Relaxed structures: MoRh4Pt4

Films of MoRh4Pt4 with (100) faces were cut to different thicknesses. Each has the bulk's composition, and bare surfaces. Indices refer to the conventional cell of the ordered crystal (I4/mmm). The in-plane lattice was held at the bulk's, and all atoms relaxed.

The (100) surface of MoRh4Pt4 (I4/mmm), 4.1 Å film, relaxed in r2SCAN:
9
Lattice="8.194 0 0 0 3.8941 0 0 0 15.7387" pbc="T T F"
Pt 2.767 0 6.514
Pt 5.427 0 6.514
Rh 0 0 6.668
Rh 1.396 1.947 7.869
Mo 4.097 1.947 7.869
Rh 6.798 1.947 7.869
Rh 0 0 9.071
Pt 2.767 0 9.224
Pt 5.427 0 9.224

The (100) surface of MoRh4Pt4 (I4/mmm), 4.1 Å film, relaxed in PBEsol:
9
Lattice="8.1505 0 0 0 3.8721 0 0 0 15.7387" pbc="T T F"
Pt 2.746 0 6.535
Pt 5.404 0 6.535
Rh 0 0 6.664
Rh 1.377 1.936 7.869
Mo 4.075 1.936 7.869
Rh 6.773 1.936 7.869
Rh 0 0 9.074
Pt 2.746 0 9.203
Pt 5.404 0 9.203

The (100) surface of MoRh4Pt4 (I4/mmm), 12.2 Å film, relaxed in r2SCAN:
27
Lattice="8.194 0 0 0 3.8941 0 0 0 23.8891" pbc="T T F"
Rh 0 0 6.641
Pt 2.752 0 6.552
Pt 5.442 0 6.552
Mo 4.097 1.947 7.768
Rh 1.379 1.947 7.865
Rh 6.815 1.947 7.865
Rh 0 0 9.204
Pt 2.751 0 9.221
Pt 5.443 0 9.221
Pt 1.343 1.947 10.617
Rh 4.097 1.947 10.557
Pt 6.851 1.947 10.617
Mo 0 0 11.945
Rh 2.72 0 11.945
Rh 5.474 0 11.945
Pt 1.343 1.947 13.272
Rh 4.097 1.947 13.332
Pt 6.851 1.947 13.272
Rh 0 0 14.685
Pt 2.751 0 14.668
Pt 5.443 0 14.668
Rh 1.379 1.947 16.024
Rh 6.815 1.947 16.024
Mo 4.097 1.947 16.122
Rh 0 0 17.248
Pt 2.752 0 17.337
Pt 5.442 0 17.337

The (100) surface of MoRh4Pt4 (I4/mmm), 12.2 Å film, relaxed in PBEsol:
27
Lattice="8.1505 0 0 0 3.8721 0 0 0 23.8891" pbc="T T F"
Pt 2.733 0 6.583
Pt 5.417 0 6.583
Rh 0 0 6.666
Mo 4.075 1.936 7.796
Rh 1.364 1.936 7.882
Rh 6.786 1.936 7.882
Rh 0 0 9.225
Pt 2.737 0 9.236
Pt 5.414 0 9.236
Pt 1.339 1.936 10.621
Rh 4.075 1.936 10.569
Pt 6.812 1.936 10.621
Mo 0 0 11.945
Rh 2.708 0 11.945
Rh 5.442 0 11.945
Pt 1.339 1.936 13.268
Rh 4.075 1.936 13.32
Pt 6.812 1.936 13.268
Rh 0 0 14.664
Pt 2.737 0 14.653
Pt 5.414 0 14.653
Rh 1.364 1.936 16.008
Rh 6.786 1.936 16.008
Mo 4.075 1.936 16.093
Rh 0 0 17.223
Pt 2.733 0 17.307
Pt 5.417 0 17.307

The (100) surface of MoRh4Pt4 (I4/mmm), 16.3 Å film, relaxed in r2SCAN:
36
Lattice="8.194 0 0 0 3.8941 0 0 0 27.9644" pbc="T T F"
Pt 2.75 0 6.536
Pt 5.444 0 6.536
Rh 0 0 6.624
Mo 4.097 1.947 7.751
Rh 1.371 1.947 7.85
Rh 6.823 1.947 7.85
Rh 0 0 9.221
Pt 2.747 0 9.2
Pt 5.447 0 9.2
Rh 4.097 1.947 10.53
Pt 1.342 1.947 10.622
Pt 6.852 1.947 10.622
Mo 0 0 11.936
Rh 2.716 0 11.924
Rh 5.478 0 11.924
Pt 1.342 1.947 13.298
Rh 4.097 1.947 13.287
Pt 6.852 1.947 13.298
Rh 0 0 14.678
Pt 2.755 0 14.667
Pt 5.439 0 14.667
Rh 1.381 1.947 16.04
Mo 4.097 1.947 16.028
Rh 6.813 1.947 16.04
Pt 2.755 0 17.343
Pt 5.439 0 17.343
Rh 0 0 17.435
Rh 4.097 1.947 18.743
Pt 1.35 1.947 18.764
Pt 6.844 1.947 18.764
Rh 2.726 0 20.114
Rh 5.468 0 20.114
Mo 0 0 20.213
Rh 4.097 1.947 21.34
Pt 1.347 1.947 21.429
Pt 6.847 1.947 21.429

The (100) surface of MoRh4Pt4 (I4/mmm), 16.3 Å film, relaxed in PBEsol:
36
Lattice="8.1505 0 0 0 3.8721 0 0 0 27.9644" pbc="T T F"
Pt 2.732 0 6.577
Pt 5.419 0 6.577
Rh 0 0 6.662
Mo 4.075 1.936 7.791
Rh 1.359 1.936 7.879
Rh 6.791 1.936 7.879
Rh 0 0 9.244
Pt 2.733 0 9.227
Pt 5.417 0 9.227
Pt 1.338 1.936 10.634
Rh 4.075 1.936 10.555
Pt 6.813 1.936 10.634
Mo 0 0 11.947
Rh 2.705 0 11.937
Rh 5.446 0 11.937
Pt 1.336 1.936 13.3
Rh 4.075 1.936 13.291
Pt 6.814 1.936 13.3
Rh 0 0 14.673
Pt 2.739 0 14.665
Pt 5.412 0 14.665
Rh 1.371 1.936 16.027
Mo 4.075 1.936 16.017
Rh 6.78 1.936 16.027
Pt 2.738 0 17.33
Pt 5.413 0 17.33
Rh 0 0 17.409
Pt 1.342 1.936 18.737
Rh 4.075 1.936 18.72
Pt 6.808 1.936 18.737
Rh 2.716 0 20.085
Rh 5.434 0 20.085
Mo 0 0 20.174
Rh 4.075 1.936 21.303
Pt 1.343 1.936 21.387
Pt 6.807 1.936 21.387
